Relaxed surfaces of MgI2 (Ibam)

Miller indices refer to the conventional cell with roughly a = 5.9 Å, b = 11.7 Å, c = 7.0 Å. A slab's termination, or an adsorbate's site, needn't be the most stable one. Unless it was free, the lattice is the bulk crystal's, which may come from another functional.

A (010) slab (12 I and 6 Mg atoms), relaxed in r2SCAN+rVV10:
18
Lattice="6.0667 0 0 0 6.9303 0 0 0 29.2517" pbc="T T F"
I 1.465 0 7.109
I 4.602 3.465 7.109
Mg 0 1.733 8.646
Mg 0 5.198 8.646
I 4.578 0 10.164
I 1.489 3.465 10.164
I 1.542 0 13.112
I 4.525 3.465 13.112
Mg 3.033 1.733 14.626
Mg 3.033 5.198 14.626
I 4.525 0 16.139
I 1.542 3.465 16.139
I 1.489 0 19.087
I 4.578 3.465 19.087
Mg 0 1.733 20.606
Mg 0 5.198 20.606
I 4.602 0 22.143
I 1.465 3.465 22.143

A (110) slab (12 I and 6 Mg atoms), relaxed in r2SCAN+rVV10:
18
Lattice="6.9303 0 0 -3.4651 6.6825 0 0 0 29.1648" pbc="T T F"
I 0 3.513 7.107
I 3.465 6.062 8.528
Mg -1.732 4.036 9.157
Mg 1.732 4.036 9.157
I 3.465 1.974 9.679
I 0 4.627 11.202
I 0 0.504 12.569
I 3.465 3.185 13.895
Mg 1.733 1.175 14.582
Mg 5.197 1.175 14.582
I 0 5.847 15.27
I 0 1.845 16.596
I 3.465 4.404 17.963
I 3.465 0.376 19.486
Mg -1.733 4.996 20.007
Mg 1.733 4.996 20.007
I 0 2.97 20.636
I 3.465 5.519 22.058

A (100) slab (20 I and 10 Mg atoms), relaxed in r2SCAN+rVV10:
30
Lattice="6.9303 0 0 0 11.9086 0 0 0 29.4401" pbc="T T F"
I 0 1.474 7.091
I 3.465 10.435 7.091
Mg 1.733 0 8.613
Mg 5.198 0 8.613
I 3.465 1.554 10.066
I 0 10.355 10.066
I 0 4.486 10.189
I 3.465 7.422 10.189
Mg 1.733 5.954 11.719
Mg 5.198 5.954 11.719
I 0 1.492 13.206
I 3.465 4.431 13.202
I 0 7.478 13.202
I 3.465 10.417 13.206
Mg 1.733 0 14.72
Mg 5.198 0 14.72
I 3.465 1.492 16.234
I 0 4.431 16.238
I 3.465 7.478 16.238
I 0 10.417 16.234
Mg 1.733 5.954 17.721
Mg 5.198 5.954 17.721
I 3.465 4.486 19.252
I 0 7.422 19.252
I 0 1.554 19.374
I 3.465 10.355 19.374
Mg 1.733 0 20.827
Mg 5.198 0 20.827
I 3.465 1.474 22.349
I 0 10.435 22.349

A (130) slab (20 I and 10 Mg atoms), relaxed in r2SCAN+rVV10:
30
Lattice="6.9303 0 0 -3.4651 10.875 0 0 0 31.7716" pbc="T T F"
I 0 5.964 7.308
I 3.465 3.541 8.93
Mg -1.732 5.615 9.391
Mg 1.732 5.615 9.391
I 3.465 7.716 9.687
I 0 1.162 10.377
I 0 5.298 11.498
I 0 9.536 11.811
Mg 1.733 0.686 12.448
Mg 5.198 0.686 12.448
I 3.465 2.707 13.102
I 3.465 6.825 13.789
I 0 0.209 14.516
I 0 4.404 15.64
Mg -1.729 6.52 15.886
Mg 1.729 6.52 15.886
I 0 8.637 16.132
I 3.465 1.956 17.256
I 3.465 6.215 17.983
I 3.465 10.333 18.669
Mg 1.733 1.479 19.324
Mg 5.198 1.479 19.324
I 0 3.505 19.961
I 0 7.742 20.274
I 3.465 1.003 21.395
I 3.465 5.324 22.084
Mg -1.732 7.425 22.381
Mg 1.732 7.425 22.381
I 3.465 9.499 22.842
I 0 7.076 24.464
